Relaxed structures from a DFT study of Rh(CH2CHCH2)3 adsorbed on Rh(211)

They can include metastable forms and reference structures, such as a clean host or a free molecule. Learned potentials proposed many of the starting structures, and made any amorphous part.

A slab (C9H15Rh121), relaxed in rev-vdW-DF2 with the first 60 atoms held:
145
Lattice="13.4753 0 0 -2.6951 13.2031 0 0 0 25" pbc="T T F"
Rh 6.738 0 6
Rh -0.27 1.32 6
Rh 6.199 2.641 6
Rh -0.808 3.961 6
Rh 5.66 5.281 6
Rh -1.347 6.601 6
Rh 5.121 7.922 6
Rh -1.887 9.242 6
Rh 4.582 10.562 6
Rh -2.426 11.883 6
Rh 2.156 0.44 6.778
Rh 8.624 1.76 6.778
Rh 1.617 3.081 6.778
Rh 8.085 4.401 6.778
Rh 1.078 5.721 6.778
Rh 7.546 7.042 6.778
Rh 0.539 8.362 6.778
Rh 7.007 9.682 6.778
Rh 0 11.002 6.778
Rh 6.468 12.323 6.778
Rh 11.05 0.88 7.556
Rh 4.043 2.2 7.556
Rh 10.511 3.521 7.556
Rh 3.504 4.841 7.556
Rh 9.972 6.161 7.556
Rh 2.965 7.482 7.556
Rh 9.433 8.802 7.556
Rh 2.426 10.122 7.556
Rh 8.894 11.443 7.556
Rh 1.887 12.763 7.556
Rh 0 0 8.334
Rh 6.468 1.32 8.334
Rh -0.539 2.641 8.334
Rh 5.929 3.961 8.334
Rh -1.078 5.281 8.334
Rh 5.39 6.601 8.334
Rh -1.617 7.922 8.334
Rh 4.851 9.242 8.334
Rh -2.156 10.562 8.334
Rh 4.312 11.883 8.334
Rh 8.894 0.44 9.112
Rh 1.887 1.76 9.112
Rh 8.355 3.081 9.112
Rh 1.347 4.401 9.112
Rh 7.816 5.721 9.112
Rh 0.808 7.042 9.112
Rh 7.277 8.362 9.112
Rh 0.27 9.682 9.112
Rh 6.738 11.002 9.112
Rh -0.269 12.323 9.112
Rh 4.312 0.88 9.89
Rh 10.78 2.2 9.89
Rh 3.773 3.521 9.89
Rh 10.241 4.841 9.89
Rh 3.234 6.161 9.89
Rh 9.702 7.482 9.89
Rh 2.695 8.802 9.89
Rh 9.163 10.122 9.89
Rh 2.156 11.443 9.89
Rh 8.624 12.763 9.89
Rh 6.191 2.639 10.644
Rh 12.651 3.962 10.645
Rh 5.639 5.277 10.65
Rh 4.024 13.199 10.65
Rh 13.184 1.317 10.669
Rh 12.106 6.594 10.653
Rh 5.101 7.919 10.651
Rh 11.566 9.237 10.651
Rh 4.563 10.56 10.653
Rh 11.027 11.881 10.658
Rh 2.112 0.447 11.437
Rh 8.604 1.748 11.396
Rh 1.586 3.057 11.432
Rh 8.06 4.391 11.393
Rh 1.05 5.706 11.396
Rh 7.516 7.035 11.392
Rh 0.506 8.352 11.395
Rh 6.981 9.679 11.397
Rh -0.037 11.001 11.396
Rh 6.441 12.32 11.399
Rh 11.049 0.88 12.206
Rh 4.028 2.197 12.18
Rh 10.518 3.507 12.182
Rh 3.495 4.825 12.177
Rh 9.973 6.144 12.198
Rh 2.964 7.476 12.175
Rh 9.442 8.795 12.188
Rh 2.421 10.127 12.173
Rh 8.897 11.472 12.193
Rh 1.876 12.771 12.168
Rh 6.479 1.324 13.013
Rh -0.523 2.652 13.039
Rh 5.917 3.968 13.014
Rh -1.067 5.282 13.022
Rh 5.381 6.6 13.03
Rh -1.615 7.918 13.037
Rh 4.84 9.24 13.034
Rh 11.317 10.555 13.018
Rh 4.312 11.889 13.035
Rh -0.001 0.004 13.097
Rh 8.887 0.438 13.704
Rh 8.305 3.073 13.675
Rh 1.342 4.415 13.703
Rh 7.776 5.717 13.682
Rh 0.799 7.041 13.698
Rh 7.249 8.352 13.687
Rh 0.261 9.673 13.698
Rh 6.699 11.001 13.695
Rh -0.26 12.29 13.694
Rh 1.845 1.7 13.963
Rh 4.363 0.876 14.42
Rh 3.752 3.54 14.442
Rh 10.158 4.857 14.433
Rh 3.183 6.16 14.409
Rh 9.628 7.449 14.405
Rh 2.639 8.79 14.408
Rh 9.051 10.087 14.421
Rh 2.116 11.421 14.406
Rh 10.713 2.233 14.465
Rh 8.576 12.712 14.515
Rh 13.035 1.412 15.456
H -1.928 12.322 15.957
C 3.681 2.119 16.085
C 2.349 1.528 16.162
C 10.349 3.43 16.215
H 10.208 4.561 16.333
C 9.718 10.446 16.342
H 2.368 0.465 16.43
H 10.762 10.11 16.4
C 9.496 11.884 16.371
C 10.673 12.78 16.45
H 4.513 1.511 16.522
H 3.799 3.178 16.465
H 1.197 3.316 16.52
C 1.159 2.222 16.639
H 9.473 2.922 16.64
C 11.65 3.009 16.69
H 12.423 3.781 16.738
H 9.023 9.837 16.94
H 8.611 12.188 16.954
C 11.893 1.751 17.293
H 11.035 1.079 17.387
H -2.556 13.041 17.494
H 0.897 1.934 17.667
H 12.597 1.693 18.124

A slab (C9H15Rh121), relaxed in rev-vdW-DF2 with the first 60 atoms held:
145
Lattice="13.4753 0 0 -2.6951 13.2031 0 0 0 25" pbc="T T F"
Rh 6.738 0 6
Rh -0.27 1.32 6
Rh 6.199 2.641 6
Rh -0.808 3.961 6
Rh 5.66 5.281 6
Rh -1.347 6.601 6
Rh 5.121 7.922 6
Rh -1.887 9.242 6
Rh 4.582 10.562 6
Rh -2.426 11.883 6
Rh 2.156 0.44 6.778
Rh 8.624 1.76 6.778
Rh 1.617 3.081 6.778
Rh 8.085 4.401 6.778
Rh 1.078 5.721 6.778
Rh 7.546 7.042 6.778
Rh 0.539 8.362 6.778
Rh 7.007 9.682 6.778
Rh 0 11.002 6.778
Rh 6.468 12.323 6.778
Rh 11.05 0.88 7.556
Rh 4.043 2.2 7.556
Rh 10.511 3.521 7.556
Rh 3.504 4.841 7.556
Rh 9.972 6.161 7.556
Rh 2.965 7.482 7.556
Rh 9.433 8.802 7.556
Rh 2.426 10.122 7.556
Rh 8.894 11.443 7.556
Rh 1.887 12.763 7.556
Rh 0 0 8.334
Rh 6.468 1.32 8.334
Rh -0.539 2.641 8.334
Rh 5.929 3.961 8.334
Rh -1.078 5.281 8.334
Rh 5.39 6.601 8.334
Rh -1.617 7.922 8.334
Rh 4.851 9.242 8.334
Rh -2.156 10.562 8.334
Rh 4.312 11.883 8.334
Rh 8.894 0.44 9.112
Rh 1.887 1.76 9.112
Rh 8.355 3.081 9.112
Rh 1.347 4.401 9.112
Rh 7.816 5.721 9.112
Rh 0.808 7.042 9.112
Rh 7.277 8.362 9.112
Rh 0.27 9.682 9.112
Rh 6.738 11.002 9.112
Rh -0.269 12.323 9.112
Rh 4.312 0.88 9.89
Rh 10.78 2.2 9.89
Rh 3.773 3.521 9.89
Rh 10.241 4.841 9.89
Rh 3.234 6.161 9.89
Rh 9.702 7.482 9.89
Rh 2.695 8.802 9.89
Rh 9.163 10.122 9.89
Rh 2.156 11.443 9.89
Rh 8.624 12.763 9.89
Rh 12.642 3.951 10.649
Rh 12.106 6.59 10.638
Rh 11.031 11.884 10.642
Rh 13.181 1.316 10.653
Rh 6.178 2.636 10.653
Rh 5.639 5.279 10.654
Rh 5.096 7.918 10.665
Rh 11.563 9.237 10.653
Rh 4.575 10.558 10.651
Rh 4.022 13.198 10.653
Rh 2.13 0.431 11.394
Rh 8.594 1.755 11.396
Rh 1.585 3.074 11.393
Rh 8.056 4.399 11.399
Rh 1.042 5.718 11.4
Rh 7.518 7.04 11.403
Rh 0.509 8.356 11.396
Rh 6.992 9.671 11.402
Rh -0.028 10.987 11.41
Rh 6.445 12.312 11.399
Rh 11.048 0.866 12.205
Rh 4.043 2.197 12.179
Rh 10.507 3.526 12.202
Rh 3.501 4.856 12.182
Rh 9.964 6.187 12.181
Rh 2.958 7.503 12.212
Rh 9.425 8.815 12.225
Rh 2.425 10.119 12.18
Rh 8.905 11.434 12.193
Rh 1.891 12.74 12.202
Rh 0.007 0.007 13.019
Rh 6.464 1.321 13.038
Rh -0.54 2.639 13.034
Rh 5.919 3.958 13.035
Rh 12.387 5.268 13.008
Rh 5.392 6.606 13.042
Rh -1.616 7.91 12.997
Rh 4.862 9.243 13.04
Rh -2.133 10.579 13.009
Rh 4.323 11.88 13.019
Rh 8.857 0.437 13.688
Rh 1.873 1.766 13.694
Rh 8.327 3.079 13.693
Rh 1.332 4.391 13.694
Rh 7.797 5.72 13.698
Rh 0.779 7.007 13.691
Rh 7.284 8.356 13.716
Rh 0.222 9.688 13.725
Rh 6.721 10.982 13.693
Rh -0.286 12.343 13.699
Rh 4.249 0.885 14.415
Rh 10.707 2.174 14.408
Rh 3.713 3.514 14.413
Rh 3.165 6.137 14.42
Rh 2.133 11.482 14.44
Rh 8.532 12.782 14.439
Rh 10.18 4.813 14.453
Rh 9.695 7.468 14.486
Rh 2.561 8.795 14.477
Rh 9.236 10.146 14.521
Rh -1.704 8.976 15.399
H -0.822 6.611 16.15
C 2.568 10.017 16.233
H 10.906 11.749 16.191
C 10.525 6.361 16.343
C 8.798 11.353 16.262
H 8.622 12.478 16.346
C 1.517 9.06 16.438
C 10.169 10.967 16.408
H 2.259 11.108 16.358
C 10.601 4.922 16.479
C 11.764 7.174 16.479
C 0.105 9.462 16.61
H 0.006 10.56 16.63
H 11.59 4.491 16.676
H 3.566 9.853 16.653
H 9.602 6.804 16.765
H 8.003 10.807 16.781
H 1.794 8.106 16.903
H 9.773 4.417 16.992
C 10.683 9.782 17.059
H 9.919 9.086 17.429
H 11.885 7.476 17.534
H -0.258 9.018 17.546
H -2.016 9.981 17.807

A slab (C9H15Rh121), relaxed in rev-vdW-DF2 with the first 60 atoms held:
145
Lattice="13.4753 0 0 -2.6951 13.2031 0 0 0 25" pbc="T T F"
Rh 6.738 0 6
Rh -0.27 1.32 6
Rh 6.199 2.641 6
Rh -0.808 3.961 6
Rh 5.66 5.281 6
Rh -1.347 6.601 6
Rh 5.121 7.922 6
Rh -1.887 9.242 6
Rh 4.582 10.562 6
Rh -2.426 11.883 6
Rh 2.156 0.44 6.778
Rh 8.624 1.76 6.778
Rh 1.617 3.081 6.778
Rh 8.085 4.401 6.778
Rh 1.078 5.721 6.778
Rh 7.546 7.042 6.778
Rh 0.539 8.362 6.778
Rh 7.007 9.682 6.778
Rh 0 11.002 6.778
Rh 6.468 12.323 6.778
Rh 11.05 0.88 7.556
Rh 4.043 2.2 7.556
Rh 10.511 3.521 7.556
Rh 3.504 4.841 7.556
Rh 9.972 6.161 7.556
Rh 2.965 7.482 7.556
Rh 9.433 8.802 7.556
Rh 2.426 10.122 7.556
Rh 8.894 11.443 7.556
Rh 1.887 12.763 7.556
Rh 0 0 8.334
Rh 6.468 1.32 8.334
Rh -0.539 2.641 8.334
Rh 5.929 3.961 8.334
Rh -1.078 5.281 8.334
Rh 5.39 6.601 8.334
Rh -1.617 7.922 8.334
Rh 4.851 9.242 8.334
Rh -2.156 10.562 8.334
Rh 4.312 11.883 8.334
Rh 8.894 0.44 9.112
Rh 1.887 1.76 9.112
Rh 8.355 3.081 9.112
Rh 1.347 4.401 9.112
Rh 7.816 5.721 9.112
Rh 0.808 7.042 9.112
Rh 7.277 8.362 9.112
Rh 0.27 9.682 9.112
Rh 6.738 11.002 9.112
Rh -0.269 12.323 9.112
Rh 4.312 0.88 9.89
Rh 10.78 2.2 9.89
Rh 3.773 3.521 9.89
Rh 10.241 4.841 9.89
Rh 3.234 6.161 9.89
Rh 9.702 7.482 9.89
Rh 2.695 8.802 9.89
Rh 9.163 10.122 9.89
Rh 2.156 11.443 9.89
Rh 8.624 12.763 9.89
Rh 12.643 3.953 10.65
Rh 12.106 6.595 10.647
Rh 11.026 11.891 10.643
Rh 13.183 1.316 10.659
Rh 6.18 2.636 10.653
Rh 5.641 5.278 10.654
Rh 5.101 7.92 10.654
Rh 11.561 9.245 10.662
Rh 4.574 10.561 10.651
Rh 4.035 13.198 10.654
Rh 2.131 0.421 11.406
Rh 8.602 1.754 11.397
Rh 1.588 3.066 11.392
Rh 8.056 4.396 11.398
Rh 1.048 5.715 11.396
Rh 7.518 7.04 11.402
Rh 0.502 8.365 11.4
Rh 6.985 9.675 11.404
Rh -0.039 11.001 11.407
Rh 6.454 12.31 11.405
Rh 11.051 0.867 12.209
Rh 4.046 2.183 12.187
Rh 10.504 3.527 12.212
Rh 3.503 4.835 12.176
Rh 9.963 6.179 12.189
Rh 2.968 7.488 12.176
Rh 9.422 8.809 12.191
Rh 2.408 10.13 12.185
Rh 8.903 11.432 12.211
Rh 1.892 12.759 12.178
Rh 6.467 1.318 13.03
Rh -0.532 2.644 13.032
Rh 5.918 3.953 13.035
Rh -1.066 5.283 13.009
Rh 5.394 6.608 13.042
Rh -1.601 7.915 13.01
Rh 4.85 9.249 13.037
Rh 11.311 10.573 13.048
Rh 4.308 11.887 13.032
Rh -2.694 13.2 13.011
Rh 8.867 0.446 13.69
Rh 1.867 1.771 13.682
Rh 8.327 3.083 13.693
Rh 1.339 4.398 13.696
Rh 7.771 5.708 13.689
Rh 0.82 7.025 13.698
Rh 7.287 8.36 13.708
Rh 0.257 9.657 13.735
Rh 6.718 10.98 13.692
Rh -0.314 12.296 13.774
Rh 10.716 2.205 14.412
Rh 3.716 3.511 14.411
Rh 10.207 4.826 14.438
Rh 3.187 6.144 14.411
Rh 2.654 8.781 14.412
Rh 4.245 0.884 14.46
Rh 9.668 7.455 14.479
Rh 9.147 10.116 14.536
Rh 2.128 11.414 14.457
Rh 8.545 12.776 14.492
Rh -1.848 9.23 15.301
C -0.443 12.125 15.924
C 0.967 12.527 15.969
H -0.965 6.757 16.098
H -1.168 12.938 16.08
C 10.354 6.429 16.179
H 10.589 5.305 16.259
H 3.854 0.363 16.385
C 11.569 7.215 16.424
C -0.858 10.809 16.44
H 1.666 11.826 16.506
C 8.077 11.918 16.493
C 8.712 10.609 16.553
H 6.983 11.943 16.563
C 8.777 13.151 16.579
H 9.848 13.148 16.811
H 10.931 0.84 16.91
H 9.522 6.621 16.875
H 8.057 9.792 16.882
H -0.007 10.268 16.877
H 9.686 10.605 17.057
H -1.67 10.925 17.177
C 11.625 8.331 17.277
H -0.909 8.577 17.77
H 10.719 8.63 17.816

A slab (C9H15Rh121), relaxed in rev-vdW-DF2 with the first 60 atoms held:
145
Lattice="13.4753 0 0 -2.6951 13.2031 0 0 0 25" pbc="T T F"
Rh 6.738 0 6
Rh -0.27 1.32 6
Rh 6.199 2.641 6
Rh -0.808 3.961 6
Rh 5.66 5.281 6
Rh -1.347 6.601 6
Rh 5.121 7.922 6
Rh -1.887 9.242 6
Rh 4.582 10.562 6
Rh -2.426 11.883 6
Rh 2.156 0.44 6.778
Rh 8.624 1.76 6.778
Rh 1.617 3.081 6.778
Rh 8.085 4.401 6.778
Rh 1.078 5.721 6.778
Rh 7.546 7.042 6.778
Rh 0.539 8.362 6.778
Rh 7.007 9.682 6.778
Rh 0 11.002 6.778
Rh 6.468 12.323 6.778
Rh 11.05 0.88 7.556
Rh 4.043 2.2 7.556
Rh 10.511 3.521 7.556
Rh 3.504 4.841 7.556
Rh 9.972 6.161 7.556
Rh 2.965 7.482 7.556
Rh 9.433 8.802 7.556
Rh 2.426 10.122 7.556
Rh 8.894 11.443 7.556
Rh 1.887 12.763 7.556
Rh 0 0 8.334
Rh 6.468 1.32 8.334
Rh -0.539 2.641 8.334
Rh 5.929 3.961 8.334
Rh -1.078 5.281 8.334
Rh 5.39 6.601 8.334
Rh -1.617 7.922 8.334
Rh 4.851 9.242 8.334
Rh -2.156 10.562 8.334
Rh 4.312 11.883 8.334
Rh 8.894 0.44 9.112
Rh 1.887 1.76 9.112
Rh 8.355 3.081 9.112
Rh 1.347 4.401 9.112
Rh 7.816 5.721 9.112
Rh 0.808 7.042 9.112
Rh 7.277 8.362 9.112
Rh 0.27 9.682 9.112
Rh 6.738 11.002 9.112
Rh -0.269 12.323 9.112
Rh 4.312 0.88 9.89
Rh 10.78 2.2 9.89
Rh 3.773 3.521 9.89
Rh 10.241 4.841 9.89
Rh 3.234 6.161 9.89
Rh 9.702 7.482 9.89
Rh 2.695 8.802 9.89
Rh 9.163 10.122 9.89
Rh 2.156 11.443 9.89
Rh 8.624 12.763 9.89
Rh 6.713 0.002 10.64
Rh 5.103 7.904 10.643
Rh 13.187 1.315 10.651
Rh 6.173 2.641 10.651
Rh 12.651 3.959 10.652
Rh 5.636 5.278 10.659
Rh 12.114 6.6 10.651
Rh 11.573 9.242 10.658
Rh 4.561 10.548 10.662
Rh 11.039 11.879 10.654
Rh 2.128 0.431 11.398
Rh 8.594 1.754 11.394
Rh 1.593 3.077 11.396
Rh 8.052 4.402 11.393
Rh 1.057 5.725 11.403
Rh 7.514 7.045 11.412
Rh 0.519 8.358 11.402
Rh 6.977 9.666 11.414
Rh -0.02 10.993 11.402
Rh 6.434 12.305 11.401
Rh 11.05 0.872 12.175
Rh 4.039 2.193 12.213
Rh 10.511 3.521 12.17
Rh 3.498 4.858 12.213
Rh 9.97 6.173 12.171
Rh 2.971 7.497 12.214
Rh 9.429 8.807 12.186
Rh 2.421 10.114 12.194
Rh 8.874 11.431 12.184
Rh 1.884 12.744 12.189
Rh 6.477 1.331 13.007
Rh 12.934 2.641 13.034
Rh 5.935 3.972 13.036
Rh 12.393 5.278 13.035
Rh 5.391 6.615 13.012
Rh -1.612 7.933 13.032
Rh 4.849 9.232 13.045
Rh 11.312 10.568 13.041
Rh 4.32 11.903 12.995
Rh 10.762 13.2 13.036
Rh 8.887 0.462 13.695
Rh 1.862 1.744 13.693
Rh 8.342 3.083 13.693
Rh 1.32 4.381 13.686
Rh 7.811 5.715 13.693
Rh 0.777 7.055 13.684
Rh 0.27 9.696 13.705
Rh 6.711 11.022 13.745
Rh -0.314 12.319 13.693
Rh 7.258 8.371 13.808
Rh 4.277 0.88 14.439
Rh 10.726 2.199 14.412
Rh 3.711 3.491 14.413
Rh 10.191 4.819 14.408
Rh 9.694 7.43 14.403
Rh 8.571 12.781 14.415
Rh 3.147 6.116 14.502
Rh 2.651 8.801 14.531
Rh 9.101 10.118 14.471
Rh 2.123 11.457 14.491
Rh 4.591 10.588 15.288
C 7.062 8.661 15.95
H 7.223 0.026 16.023
H 7.246 7.574 16.078
H 5.007 8.212 16.229
C 2.431 12.657 16.189
H 4.885 0.575 16.254
C 5.693 9.059 16.348
C 8.211 9.509 16.282
H 1.218 6.277 16.435
C 2.216 6.733 16.449
C 3.868 12.436 16.394
C 2.265 8.187 16.528
C 3.327 5.863 16.616
H 1.305 8.659 16.775
H 9.053 8.988 16.768
H 7.961 10.46 16.777
H 3.138 4.829 16.919
H 4.292 6.267 16.94
H 1.767 12.153 16.911
H 3.098 8.592 17.114
C 4.415 11.456 17.247
H 5.696 9.414 17.39
H 5.416 11.611 17.655
H 3.746 10.841 17.86
